Relaxed structures from a DFT study of AlMe3 adsorbed on bare Ta(110)

They can include metastable forms and reference structures, such as a clean host or a free molecule. Learned potentials proposed many of the starting structures, and made any amorphous part.

A slab (AlC3H9Ta64), relaxed in r2SCAN+rVV10 with the first 32 atoms held:
77
Lattice="11.4097 0 0 -3.8032 10.7572 0 0 0 28" pbc="T T F"
Ta 0.951 1.345 5
Ta 3.803 1.345 5
Ta 6.656 1.345 5
Ta 9.508 1.345 5
Ta 0 4.034 5
Ta 2.852 4.034 5
Ta 5.705 4.034 5
Ta 8.557 4.034 5
Ta -0.951 6.723 5
Ta 1.902 6.723 5
Ta 4.754 6.723 5
Ta 7.606 6.723 5
Ta -1.902 9.412 5
Ta 0.951 9.412 5
Ta 3.803 9.412 5
Ta 6.656 9.412 5
Ta 0 0 7.329
Ta 2.852 0 7.329
Ta 5.705 0 7.329
Ta 8.557 0 7.329
Ta -0.951 2.689 7.329
Ta 1.902 2.689 7.329
Ta 4.754 2.689 7.329
Ta 7.606 2.689 7.329
Ta -1.902 5.379 7.329
Ta 0.951 5.379 7.329
Ta 3.803 5.379 7.329
Ta 6.656 5.379 7.329
Ta -2.852 8.068 7.329
Ta 0 8.068 7.329
Ta 2.852 8.068 7.329
Ta 5.705 8.068 7.329
Ta 3.819 1.339 9.631
Ta 6.653 1.348 9.641
Ta 9.478 1.338 9.63
Ta -0.011 4.052 9.63
Ta -0.964 6.721 9.648
Ta 1.92 6.733 9.608
Ta 7.585 6.749 9.647
Ta -1.901 9.399 9.632
Ta 0.964 9.403 9.633
Ta 3.809 9.405 9.636
Ta 0.942 1.346 9.675
Ta 2.833 4.01 9.678
Ta 5.679 4.041 9.657
Ta 8.542 4.05 9.687
Ta 4.747 6.726 9.659
Ta 6.667 9.44 9.664
Ta 0.932 5.447 11.837
Ta -0.833 10.661 11.816
Ta 8.51 0.035 11.885
Ta 4.738 2.653 11.872
Ta 10.366 2.702 11.872
Ta 3.734 5.335 11.927
Ta 6.543 5.473 11.898
Ta 0.028 8.02 11.899
Ta 2.864 8.054 11.894
Ta 5.7 8.145 11.896
Ta 8.543 8.093 11.881
Ta 1.976 10.729 11.886
Ta 0.037 0.029 11.985
Ta 1.869 2.66 12.018
Ta 7.553 2.759 11.956
Ta 9.468 5.39 11.992
H 1.741 0.821 12.884
C 0.065 1.941 13.57
C 7.838 4.517 13.642
H 10.427 2.245 13.926
H 7.766 3.506 14.11
Al 0.431 4.038 14.071
H 8.763 4.925 14.117
H 7.016 5.091 14.124
H 0.433 1.352 14.412
C 0.198 4.221 16.004
H -0.796 3.883 16.316
H 0.31 5.26 16.319
H 0.933 3.622 16.548

A slab (AlC3H9Ta64), relaxed in r2SCAN+rVV10 with the first 32 atoms held:
77
Lattice="11.4097 0 0 -3.8032 10.7572 0 0 0 28" pbc="T T F"
Ta 0.951 1.345 5
Ta 3.803 1.345 5
Ta 6.656 1.345 5
Ta 9.508 1.345 5
Ta 0 4.034 5
Ta 2.852 4.034 5
Ta 5.705 4.034 5
Ta 8.557 4.034 5
Ta -0.951 6.723 5
Ta 1.902 6.723 5
Ta 4.754 6.723 5
Ta 7.606 6.723 5
Ta -1.902 9.412 5
Ta 0.951 9.412 5
Ta 3.803 9.412 5
Ta 6.656 9.412 5
Ta 0 0 7.329
Ta 2.852 0 7.329
Ta 5.705 0 7.329
Ta 8.557 0 7.329
Ta -0.951 2.689 7.329
Ta 1.902 2.689 7.329
Ta 4.754 2.689 7.329
Ta 7.606 2.689 7.329
Ta -1.902 5.379 7.329
Ta 0.951 5.379 7.329
Ta 3.803 5.379 7.329
Ta 6.656 5.379 7.329
Ta -2.852 8.068 7.329
Ta 0 8.068 7.329
Ta 2.852 8.068 7.329
Ta 5.705 8.068 7.329
Ta 6.65 1.338 9.631
Ta 9.51 1.348 9.646
Ta -0.009 4.021 9.628
Ta 2.863 4.034 9.639
Ta -0.954 6.732 9.639
Ta 1.898 6.718 9.643
Ta 3.812 9.425 9.605
Ta 6.651 9.406 9.631
Ta 0.955 1.342 9.676
Ta 3.802 1.347 9.658
Ta 5.71 4.029 9.652
Ta 8.553 4.037 9.676
Ta 4.757 6.723 9.656
Ta 7.61 6.723 9.658
Ta -1.908 9.415 9.653
Ta 0.95 9.415 9.656
Ta 5.719 0.019 11.913
Ta 4.774 2.683 11.895
Ta 7.609 2.675 11.934
Ta 0.912 5.321 11.86
Ta 3.736 5.396 11.917
Ta 6.598 5.413 11.866
Ta 0.039 8.01 11.917
Ta 2.893 8.124 11.862
Ta 5.719 8.088 11.912
Ta 8.544 8.084 11.895
Ta -0.9 10.714 11.866
Ta 4.75 10.753 11.855
Ta 7.591 10.756 11.934
Ta -0.95 2.691 11.974
Ta 1.908 2.693 11.955
Ta -1.899 5.387 11.956
C 0.516 1.63 13.64
C 8.969 3.72 13.64
H 0.52 0.565 14.003
H 1.529 1.961 14.002
H 7.963 3.37 14.001
H 8.943 4.786 14.001
Al 1.876 6.729 14.02
H -0.164 2.122 14.347
H 9.658 3.243 14.349
C 1.877 6.732 15.972
H 1.709 5.727 16.369
H 2.833 7.091 16.359
H 1.09 7.384 16.361

A slab (AlC3H9Ta64), relaxed in r2SCAN+rVV10 with the first 32 atoms held:
77
Lattice="11.4097 0 0 -3.8032 10.7572 0 0 0 28" pbc="T T F"
Ta 0.951 1.345 5
Ta 3.803 1.345 5
Ta 6.656 1.345 5
Ta 9.508 1.345 5
Ta 0 4.034 5
Ta 2.852 4.034 5
Ta 5.705 4.034 5
Ta 8.557 4.034 5
Ta -0.951 6.723 5
Ta 1.902 6.723 5
Ta 4.754 6.723 5
Ta 7.606 6.723 5
Ta -1.902 9.412 5
Ta 0.951 9.412 5
Ta 3.803 9.412 5
Ta 6.656 9.412 5
Ta 0 0 7.329
Ta 2.852 0 7.329
Ta 5.705 0 7.329
Ta 8.557 0 7.329
Ta -0.951 2.689 7.329
Ta 1.902 2.689 7.329
Ta 4.754 2.689 7.329
Ta 7.606 2.689 7.329
Ta -1.902 5.379 7.329
Ta 0.951 5.379 7.329
Ta 3.803 5.379 7.329
Ta 6.656 5.379 7.329
Ta -2.852 8.068 7.329
Ta 0 8.068 7.329
Ta 2.852 8.068 7.329
Ta 5.705 8.068 7.329
Ta 3.814 1.348 9.649
Ta 0.01 4.036 9.613
Ta 2.849 4.029 9.638
Ta 5.71 4.035 9.649
Ta 8.567 4.027 9.648
Ta -0.953 6.727 9.645
Ta 1.904 6.718 9.631
Ta 4.748 6.723 9.631
Ta 0.942 9.41 9.638
Ta 0.95 1.349 9.656
Ta 6.663 1.349 9.654
Ta 9.515 1.329 9.67
Ta 7.6 6.733 9.65
Ta -1.902 9.417 9.664
Ta 3.813 9.418 9.682
Ta 6.661 9.434 9.676
Ta 5.689 0.011 11.843
Ta -0.944 2.691 11.847
Ta 5.682 8.112 11.825
Ta 1.895 2.684 11.886
Ta 4.731 2.722 11.897
Ta 7.596 2.716 11.886
Ta -1.901 5.388 11.891
Ta 0.956 5.363 11.872
Ta 3.799 5.381 11.878
Ta 6.654 5.398 11.889
Ta -2.801 8.014 11.876
Ta 0.031 8.041 11.895
Ta 2.848 8.05 11.853
Ta -0.897 10.755 11.879
Ta 0.046 0.038 12.129
Ta 8.558 0.043 12.216
H -2.898 9.929 13.902
H 3.558 10.602 14.054
Al 10.069 1.186 14.283
C -3.61 10.551 14.525
C 4.562 10.705 14.546
H 4.799 9.712 14.934
H 0.872 0.383 15.149
H 7.307 9.799 15.149
H 8.115 0.592 15.398
H -0.365 3.059 15.741
C 10.154 2.429 15.799
H 9.287 3.093 15.823
H 10.191 1.887 16.75

A slab (AlC3H9Ta64), relaxed in r2SCAN+rVV10 with the first 32 atoms held:
77
Lattice="11.4097 0 0 -3.8032 10.7572 0 0 0 28" pbc="T T F"
Ta 0.951 1.345 5
Ta 3.803 1.345 5
Ta 6.656 1.345 5
Ta 9.508 1.345 5
Ta 0 4.034 5
Ta 2.852 4.034 5
Ta 5.705 4.034 5
Ta 8.557 4.034 5
Ta -0.951 6.723 5
Ta 1.902 6.723 5
Ta 4.754 6.723 5
Ta 7.606 6.723 5
Ta -1.902 9.412 5
Ta 0.951 9.412 5
Ta 3.803 9.412 5
Ta 6.656 9.412 5
Ta 0 0 7.329
Ta 2.852 0 7.329
Ta 5.705 0 7.329
Ta 8.557 0 7.329
Ta -0.951 2.689 7.329
Ta 1.902 2.689 7.329
Ta 4.754 2.689 7.329
Ta 7.606 2.689 7.329
Ta -1.902 5.379 7.329
Ta 0.951 5.379 7.329
Ta 3.803 5.379 7.329
Ta 6.656 5.379 7.329
Ta -2.852 8.068 7.329
Ta 0 8.068 7.329
Ta 2.852 8.068 7.329
Ta 5.705 8.068 7.329
Ta 3.793 1.343 9.613
Ta 9.503 1.343 9.649
Ta 0.953 1.35 9.638
Ta 6.646 1.352 9.648
Ta -0.011 4.031 9.649
Ta -0.942 6.726 9.638
Ta -1.904 9.418 9.632
Ta 0.953 9.409 9.645
Ta 6.662 9.414 9.631
Ta 2.853 4.03 9.656
Ta 5.698 4.05 9.671
Ta 8.55 4.029 9.653
Ta 1.902 6.719 9.664
Ta 4.748 6.702 9.675
Ta 7.596 6.718 9.681
Ta 3.81 9.403 9.65
Ta 4.747 2.688 11.847
Ta -1.888 5.368 11.843
Ta 5.727 8.024 11.825
Ta 2.847 0.016 11.872
Ta -0.929 2.657 11.897
Ta 1.908 2.695 11.886
Ta 7.615 2.664 11.887
Ta 0.897 5.381 11.878
Ta -2.849 8.085 11.853
Ta -0.032 8.095 11.895
Ta 2.8 8.123 11.875
Ta 1.9 10.748 11.892
Ta 4.756 10.738 11.889
Ta -3.799 10.755 11.878
Ta 3.757 5.341 12.131
Ta 6.654 5.337 12.216
H 2.895 6.206 13.904
H 7.85 5.535 14.058
Al 5.144 4.191 14.283
C 6.844 5.436 14.545
C 3.609 5.584 14.524
H 6.605 6.432 14.927
H 2.933 4.994 15.15
H 4.103 6.336 15.148
H 7.089 4.798 15.403
H 4.174 2.316 15.741
H 5.931 2.302 15.843
C 5.056 2.956 15.805
H 5.003 3.504 16.752

A slab (AlC3H9Ta64), relaxed in rev-vdW-DF2 with the first 32 atoms held:
77
Lattice="11.4314 0 0 -3.8105 10.7776 0 0 0 28.0532" pbc="T T F"
Ta 0.953 1.348 5.01
Ta 3.81 1.348 5.01
Ta 6.669 1.348 5.01
Ta 9.526 1.348 5.01
Ta 0 4.042 5.01
Ta 2.857 4.042 5.01
Ta 5.716 4.042 5.01
Ta 8.573 4.042 5.01
Ta -0.953 6.736 5.01
Ta 1.906 6.736 5.01
Ta 4.763 6.736 5.01
Ta 7.621 6.736 5.01
Ta -1.906 9.43 5.01
Ta 0.953 9.43 5.01
Ta 3.81 9.43 5.01
Ta 6.669 9.43 5.01
Ta 0 0 7.343
Ta 2.857 0 7.343
Ta 5.716 0 7.343
Ta 8.573 0 7.343
Ta -0.953 2.694 7.343
Ta 1.906 2.694 7.343
Ta 4.763 2.694 7.343
Ta 7.621 2.694 7.343
Ta -1.906 5.389 7.343
Ta 0.953 5.389 7.343
Ta 3.81 5.389 7.343
Ta 6.669 5.389 7.343
Ta -2.857 8.083 7.343
Ta 0 8.083 7.343
Ta 2.857 8.083 7.343
Ta 5.716 8.083 7.343
Ta 0.009 4.044 9.634
Ta 0.948 1.347 9.677
Ta 3.82 1.348 9.667
Ta 6.68 1.346 9.677
Ta 9.535 1.33 9.688
Ta 2.857 4.038 9.655
Ta 5.722 4.041 9.669
Ta 8.582 4.031 9.667
Ta -0.956 6.741 9.664
Ta 1.907 6.733 9.651
Ta 4.759 6.738 9.65
Ta 7.614 6.746 9.669
Ta -1.911 9.437 9.684
Ta 0.945 9.431 9.657
Ta 3.82 9.438 9.692
Ta 6.669 9.454 9.697
Ta 2.9 0.001 11.893
Ta 5.701 0.003 11.869
Ta -0.949 2.691 11.871
Ta 1.899 2.693 11.896
Ta 4.748 2.719 11.913
Ta 7.616 2.717 11.909
Ta -1.901 5.396 11.904
Ta 0.956 5.375 11.89
Ta 3.807 5.39 11.893
Ta 6.668 5.402 11.906
Ta -2.816 8.034 11.894
Ta 0.026 8.062 11.912
Ta 2.86 8.074 11.871
Ta 5.7 8.12 11.857
Ta 0.025 0.032 12.151
Ta 8.571 0.031 12.207
H -2.899 9.978 13.944
H 3.637 10.36 14.033
Al 10.042 1.183 14.307
C -3.618 10.606 14.562
C 4.529 10.758 14.603
H 0.867 0.448 15.175
H 4.874 9.884 15.179
H 7.33 9.854 15.207
H 7.871 0.697 15.298
H -0.405 3.098 15.735
C 10.126 2.469 15.801
H 9.252 3.138 15.801
H 10.152 1.94 16.768

A slab (AlC3H9Ta64), relaxed in vdW-DF2 with the first 32 atoms held:
77
Lattice="11.7143 0 0 -3.9048 11.0444 0 0 0 28.7476" pbc="T T F"
Ta 0.976 1.381 5.134
Ta 3.905 1.381 5.134
Ta 6.834 1.381 5.134
Ta 9.762 1.381 5.134
Ta 0 4.142 5.134
Ta 2.928 4.142 5.134
Ta 5.857 4.142 5.134
Ta 8.786 4.142 5.134
Ta -0.976 6.902 5.134
Ta 1.953 6.902 5.134
Ta 4.881 6.902 5.134
Ta 7.809 6.902 5.134
Ta -1.953 9.663 5.134
Ta 0.976 9.663 5.134
Ta 3.905 9.663 5.134
Ta 6.834 9.663 5.134
Ta 0 0 7.525
Ta 2.928 0 7.525
Ta 5.857 0 7.525
Ta 8.786 0 7.525
Ta -0.976 2.761 7.525
Ta 1.953 2.761 7.525
Ta 4.881 2.761 7.525
Ta 7.809 2.761 7.525
Ta -1.953 5.523 7.525
Ta 0.976 5.523 7.525
Ta 3.905 5.523 7.525
Ta 6.834 5.523 7.525
Ta -2.928 8.283 7.525
Ta 0 8.283 7.525
Ta 2.928 8.283 7.525
Ta 5.857 8.283 7.525
Ta 0.968 1.38 9.915
Ta 3.913 1.381 9.904
Ta 6.844 1.376 9.912
Ta 9.771 1.365 9.928
Ta 0.009 4.141 9.878
Ta 2.928 4.14 9.893
Ta 5.863 4.14 9.908
Ta 8.796 4.132 9.903
Ta -0.98 6.906 9.902
Ta 1.952 6.899 9.889
Ta 4.874 6.904 9.889
Ta 7.802 6.91 9.905
Ta -1.957 9.67 9.922
Ta 0.97 9.662 9.895
Ta 3.916 9.672 9.936
Ta 6.833 9.69 9.933
Ta 5.831 8.323 12.145
Ta 2.98 0.003 12.181
Ta 10.742 2.74 12.178
Ta 1.95 2.764 12.182
Ta 4.866 2.779 12.2
Ta 7.794 2.789 12.18
Ta -1.947 5.528 12.19
Ta 0.979 5.509 12.177
Ta 3.9 5.52 12.184
Ta 6.833 5.538 12.195
Ta -2.889 8.222 12.176
Ta 0.018 8.266 12.201
Ta 2.925 8.269 12.162
Ta 1.936 11.038 12.159
Ta 0.009 0.037 12.402
Ta 8.801 0.044 12.494
H -3.036 10.245 14.361
H 3.914 10.486 14.485
Al 10.336 1.12 14.694
C 8.579 0.018 15.049
C -3.699 10.848 15.019
H 0.898 0.413 15.608
H 8.001 0.762 15.602
H 7.557 10.096 15.67
H 5.064 10.32 15.755
H -0.41 3.16 15.994
H 9.54 3.222 16.015
C 10.401 2.55 16.076
H 10.398 2.096 17.075

A slab (AlC3H9Ta64), relaxed in rev-vdW-DF2 with the first 32 atoms held:
77
Lattice="11.4314 0 0 -3.8105 10.7776 0 0 0 28.0532" pbc="T T F"
Ta 0.953 1.348 5.01
Ta 3.81 1.348 5.01
Ta 6.669 1.348 5.01
Ta 9.526 1.348 5.01
Ta 0 4.042 5.01
Ta 2.857 4.042 5.01
Ta 5.716 4.042 5.01
Ta 8.573 4.042 5.01
Ta -0.953 6.736 5.01
Ta 1.906 6.736 5.01
Ta 4.763 6.736 5.01
Ta 7.621 6.736 5.01
Ta -1.906 9.43 5.01
Ta 0.953 9.43 5.01
Ta 3.81 9.43 5.01
Ta 6.669 9.43 5.01
Ta 0 0 7.343
Ta 2.857 0 7.343
Ta 5.716 0 7.343
Ta 8.573 0 7.343
Ta -0.953 2.694 7.343
Ta 1.906 2.694 7.343
Ta 4.763 2.694 7.343
Ta 7.621 2.694 7.343
Ta -1.906 5.389 7.343
Ta 0.953 5.389 7.343
Ta 3.81 5.389 7.343
Ta 6.669 5.389 7.343
Ta -2.857 8.083 7.343
Ta 0 8.083 7.343
Ta 2.857 8.083 7.343
Ta 5.716 8.083 7.343
Ta 1.922 6.744 9.626
Ta 0.945 1.347 9.698
Ta 3.826 1.344 9.654
Ta 9.497 1.343 9.651
Ta 6.668 1.351 9.657
Ta 2.84 4.018 9.695
Ta 5.692 4.047 9.676
Ta -0.01 4.058 9.655
Ta 8.56 4.058 9.706
Ta -0.963 6.73 9.665
Ta 4.757 6.737 9.673
Ta 7.603 6.759 9.668
Ta -1.904 9.416 9.653
Ta 0.967 9.42 9.65
Ta 3.818 9.425 9.654
Ta 6.68 9.457 9.682
Ta -0.836 10.684 11.838
Ta 8.537 0.036 11.901
Ta 4.744 2.665 11.897
Ta 10.387 2.707 11.898
Ta 3.749 5.347 11.936
Ta 0.934 5.45 11.865
Ta 6.563 5.476 11.912
Ta 0.029 8.034 11.91
Ta 2.866 8.069 11.909
Ta 8.563 8.104 11.902
Ta 5.713 8.155 11.909
Ta 1.98 10.753 11.9
Ta 0.038 0.025 12.005
Ta 1.875 2.663 12.042
Ta 7.576 2.756 11.971
Ta 9.492 5.396 12.01
H 1.751 0.83 12.921
C 0.069 1.935 13.604
C 7.852 4.526 13.668
H 10.44 2.228 13.956
H 7.775 3.506 14.136
Al 0.459 4.03 14.11
H 8.784 4.936 14.146
H 7.024 5.106 14.152
H 0.436 1.327 14.444
C 0.233 4.242 16.053
H -0.788 3.964 16.363
H 0.406 5.284 16.355
H 0.937 3.602 16.606

A slab (AlC3H9Ta64), relaxed in vdW-DF2 with the first 32 atoms held:
77
Lattice="11.7143 0 0 -3.9048 11.0444 0 0 0 28.7476" pbc="T T F"
Ta 0.976 1.381 5.134
Ta 3.905 1.381 5.134
Ta 6.834 1.381 5.134
Ta 9.762 1.381 5.134
Ta 0 4.142 5.134
Ta 2.928 4.142 5.134
Ta 5.857 4.142 5.134
Ta 8.786 4.142 5.134
Ta -0.976 6.902 5.134
Ta 1.953 6.902 5.134
Ta 4.881 6.902 5.134
Ta 7.809 6.902 5.134
Ta -1.953 9.663 5.134
Ta 0.976 9.663 5.134
Ta 3.905 9.663 5.134
Ta 6.834 9.663 5.134
Ta 0 0 7.525
Ta 2.928 0 7.525
Ta 5.857 0 7.525
Ta 8.786 0 7.525
Ta -0.976 2.761 7.525
Ta 1.953 2.761 7.525
Ta 4.881 2.761 7.525
Ta 7.809 2.761 7.525
Ta -1.953 5.523 7.525
Ta 0.976 5.523 7.525
Ta 3.905 5.523 7.525
Ta 6.834 5.523 7.525
Ta -2.928 8.283 7.525
Ta 0 8.283 7.525
Ta 2.928 8.283 7.525
Ta 5.857 8.283 7.525
Ta 0.981 1.377 9.91
Ta 3.925 1.36 9.899
Ta 6.842 1.382 9.896
Ta 9.743 1.362 9.894
Ta 2.925 4.139 9.89
Ta 0.012 4.171 9.879
Ta 5.832 4.151 9.899
Ta 8.772 4.15 9.946
Ta -0.984 6.893 9.916
Ta 1.944 6.898 9.914
Ta 4.864 6.92 9.902
Ta 7.793 6.921 9.905
Ta -1.937 9.646 9.907
Ta 0.996 9.65 9.908
Ta 3.915 9.674 9.912
Ta 6.845 9.67 9.911
Ta -0.975 2.792 12.138
Ta 2 2.732 12.214
Ta 4.88 2.751 12.179
Ta 7.714 2.825 12.233
Ta 3.837 5.532 12.182
Ta 6.729 5.589 12.193
Ta 0.042 8.203 12.193
Ta 2.927 8.298 12.196
Ta 5.832 8.334 12.191
Ta 8.776 8.302 12.182
Ta -0.897 10.97 12.178
Ta 2.037 11.042 12.195
Ta 8.848 0.059 12.269
Ta 0.908 5.437 12.272
Ta 9.719 5.51 12.29
Ta -3.849 11.031 12.265
H 1.68 0.952 13.25
C 10.57 1.427 13.937
C 8.006 4.618 14.064
H 11.273 0.821 14.54
H 9.629 1.393 14.51
Al 0.048 3.406 14.478
H 7.951 3.603 14.505
H 8.954 5.027 14.475
H 7.21 5.183 14.577
C 0.254 3.541 16.438
H 0.793 4.45 16.716
H 0.813 2.685 16.825
H -0.72 3.557 16.937
